Relaxed point defects in TiGaZn2 (P4/mmm)

Each is one defect in a periodic cell, named by the atoms that it adds and removes. Nearby atoms may have rearranged, and its site needn't be the most stable one. Unless it was free, the lattice is the bulk crystal's, which may come from another functional.

One Ti vacancy (Ga12Ti11Zn24), relaxed in r2SCAN:
47
Lattice="-3.8366 -7.6732 -3.9801 3.8366 -7.6732 3.9801 -7.6732 3.8366 3.9801" pbc="T T T"
Zn -3.837 -9.532 -2.05
Zn -3.841 -5.805 -2.048
Zn -1.918 -3.837 -1.99
Ti -0.002 -11.505 0
Ga -1.923 -9.593 -0.011
Ti -3.834 -7.674 0.027
Ti 0 -7.673 0
Ga -5.765 -5.77 -0.012
Ga -1.923 -5.754 -0.018
Ti -3.861 -3.863 -0.005
Ti -7.671 -3.839 -0.003
Ga -5.755 -1.918 0
Ga -1.883 -1.885 0.004
Zn -9.639 -3.837 1.933
Zn -1.865 -0.002 1.93
Zn -5.808 -11.508 2.05
Zn -1.932 -11.524 1.978
Zn -3.849 -9.588 2.002
Zn 0.017 -9.601 1.999
Zn -5.754 -7.689 2.004
Zn -1.898 -7.671 1.99
Zn 1.966 -7.672 2.047
Zn -7.69 -5.765 1.982
Zn -3.837 -5.755 1.99
Zn 0.017 -5.745 1.998
Zn -5.775 -3.839 1.99
Zn -1.919 -3.821 1.976
Zn 1.918 -3.837 1.99
Zn -7.69 -1.909 1.981
Zn -3.824 -1.922 1.978
Zn -5.741 0.014 2.002
Zn -3.837 1.918 1.99
Ga -5.79 -9.625 3.976
Ti -0.003 -7.671 3.983
Ti -3.813 -7.647 3.985
Ga -5.751 -5.756 3.998
Ga 1.949 -5.785 3.979
Ga -1.909 -5.74 3.992
Ti -3.839 -3.836 3.953
Ti -0.024 -3.81 3.977
Ga -5.75 -1.917 3.991
Ga -1.918 -1.918 3.98
Ti -7.671 -0.005 3.981
Ti -3.812 -0.027 3.984
Ga -5.786 1.949 3.981
Zn -3.833 -5.704 6.028
Zn -3.837 -1.978 6.03

One Zn vacancy (Ga12Ti12Zn23), relaxed in r2SCAN:
47
Lattice="-3.8366 -7.6732 -3.9801 3.8366 -7.6732 3.9801 -7.6732 3.8366 3.9801" pbc="T T T"
Zn -3.836 -9.544 -1.991
Zn -5.722 -7.633 -1.991
Zn -1.946 -7.64 -1.991
Zn -1.951 -3.877 -1.989
Ga -1.892 -13.429 0.035
Ti -3.828 -11.501 0
Ga -5.749 -9.586 0.003
Ga -1.918 -9.592 0
Ti -7.668 -7.665 0.001
Ti -3.834 -7.662 0.01
Ti -0.008 -7.682 0
Ga -5.724 -5.754 -0.038
Ga -1.944 -5.754 -0.035
Ti -7.673 -3.837 0
Ti -3.834 -3.846 0.015
Ti -0.007 -3.827 -0.003
Ga -5.754 -1.923 0.008
Ga -1.918 -1.918 0
Zn -1.891 -11.543 1.991
Zn -3.846 -9.602 2.009
Zn 0 -9.639 1.991
Zn -5.755 -7.673 1.99
Zn -1.912 -7.681 1.994
Zn 1.908 -7.676 1.988
Zn -3.835 -5.757 1.992
Zn 0 -5.755 1.99
Zn -7.664 -5.745 1.971
Zn -5.758 -3.837 1.993
Zn -1.908 -3.834 1.992
Zn 1.912 -3.829 1.986
Zn -7.675 -1.92 1.993
Zn -3.826 -1.907 2.001
Zn -5.755 0 1.99
Ga -5.786 -9.592 4.018
Ti -7.676 -7.684 3.97
Ti -3.842 -7.682 3.979
Ti 0.007 -7.682 3.983
Ga -5.76 -5.76 3.977
Ga -1.913 -5.756 3.982
Ti -3.837 -3.837 3.98
Ga -5.76 -1.918 3.979
Ga -5.756 1.923 3.972
Zn -3.847 -5.767 5.959
Zn 0.002 -5.753 5.967
Zn -1.915 -3.836 5.967
Zn -3.838 -1.917 5.968
Ti -3.839 -3.827 7.945

One Ga vacancy (Ga11Ti12Zn24), relaxed in r2SCAN:
47
Lattice="-3.8366 -7.6732 -3.9801 3.8366 -7.6732 3.9801 -7.6732 3.8366 3.9801" pbc="T T T"
Zn -7.663 -5.755 -1.991
Zn -3.788 -5.756 -2.025
Ga -1.886 -13.428 -0.003
Ti -3.822 -11.507 0.001
Ti -0.018 -11.495 -0.002
Ga -1.936 -9.573 0.001
Ti -7.672 -7.664 0.004
Ti -3.837 -7.673 0
Ga -5.737 -5.773 -0.001
Ga -1.919 -5.753 -0.002
Ga -9.592 -5.719 -0.001
Ti -7.655 -3.852 0.002
Ti -3.851 -3.84 -0.001
Ga -1.933 -1.936 -0.012
Ti -0.015 -0.012 -0.001
Zn -5.75 -11.459 2.027
Zn -1.918 -11.51 1.99
Zn -7.628 -9.591 2.023
Zn -3.885 -9.591 2.025
Zn -0.01 -9.592 1.991
Zn -5.755 -7.723 2.026
Zn -1.917 -7.667 1.993
Zn -7.673 -5.755 1.99
Zn -3.83 -5.755 1.994
Zn 0.003 -5.754 1.99
Zn -9.592 -3.787 1.954
Zn -5.754 -3.843 1.995
Zn -1.918 -3.837 1.99
Zn -7.718 -1.919 1.957
Zn -3.84 -1.92 1.99
Zn -0.007 -1.918 1.987
Zn -5.752 0.005 1.995
Zn -1.92 -0.006 1.987
Ga -1.951 -9.591 3.983
Ti -3.822 -7.661 3.981
Ti 0 -7.673 3.98
Ga -5.755 -5.79 3.981
Ga -1.904 -5.737 3.992
Ti -7.674 -3.846 3.976
Ti -3.837 -3.846 3.984
Ga -5.755 -1.918 3.98
Ga -1.918 -1.921 3.982
Ti -7.673 0.009 3.976
Zn -5.76 -7.724 5.934
Zn -3.837 -5.755 5.97
Zn -5.758 -3.841 5.965
Zn -5.756 0.007 5.965
